Computed properties of CuGa3AsPTe2 (I212121)

CuGa3AsPTe2 was modelled from CuGa3As2Te2 (P-4m2; itself a constructed crystal) by replacing 50% of the As by P in an ordered pattern.

We optimised the atoms and lattice with plane-wave HSE06 in VASP, keeping the symmetry. For comparison we relaxed it with r2SCAN (VASP) and the machine-learned potential PET-MAD-S 1.6+D3(BJ).

Computing times, on virtual CPUs of a shared Intel Xeon server
Method | k-points | One run
HSE06 (VASP) | 2×2×2 | not given
r2SCAN (VASP) | 5×5×5 | not given
TASK (VASP) | 5×5×5 | not given
MS2 (GPAW) | 5×5×5 | 33 min on 4 CPUs
PET-MAD-S 1.6+D3(BJ) | n/a | under 1 s on 1 CPU
One run is the wall time to compute the 16-atom cell from scratch, at fixed geometry with those k-points, plus any analysis of its bands, orbitals and charges, which differs between methods. Semilocal runs correct the energies, forces and stresses of HSE06 (VASP) for a coarse k-mesh, and a single run's time leaves them out.

Spin-orbit coupling is left out of the properties listed below, though the crystal holds Te. The formation energy's elemental references include orthorhombic P. The HSE06 k-mesh is coarse, which can put its gap about 0.1 eV off.

Property | Method and value
Band gap (eV) | HSE06 gives 1.09, r2SCAN gives 0.51
Formation energy (eV/atom) | HSE06 gives −0.431, r2SCAN gives −0.390, PET-MAD-S 1.6+D3(BJ) gives −0.383
Volume per atom (Å³) | HSE06 gives 24.42, r2SCAN gives 24.27, PET-MAD-S 1.6+D3(BJ) gives 23.90
Bulk modulus (GPa) | PET-MAD-S 1.6+D3(BJ) gives 62

In HSE06 the gap is direct in this ordered cell; the valence edge is mainly Te p and Cu d. rVV10 in the program VASP disagrees on the band gap, giving 0.03 eV. Local-orbital LDA in the program SIESTA disagrees on the band gap, giving 0.10 eV.

At 0 K, PET-MAD-S 1.6+D3(BJ) finds no imaginary vibration in a supercell of 64 atoms.

{"space_group": "I212121 (No. 24)", "abc_angstrom": [5.759, 5.761, 23.55], "angles": [90, 90, 90], "sites": [["Cu", "4a", 0.7551, 0, 0.25], ["Ga", "4b", 0.25, 0.5101, 0], ["Ga", "8d", 0.2581, 0.0036, 0.3853], ["P", "4c", 0, 0.25, 0.5574], ["As", "4c", 0, 0.25, 0.0576], ["Te", "4c", 0, 0.25, 0.3165], ["Te", "4c", 0, 0.25, 0.8147]]}